Relaxed crystal structures

BaSrO2 (R-3m), relaxed in r2SCANh:
{"group": "R-3m", "cell": {"a": 3.77, "c": 18.579}, "sites": [["Ba", "3a", 0, 0, 0], ["Sr", "3b", 0, 0, 0.5], ["O", "6c", 0, 0, 0.2448]]}
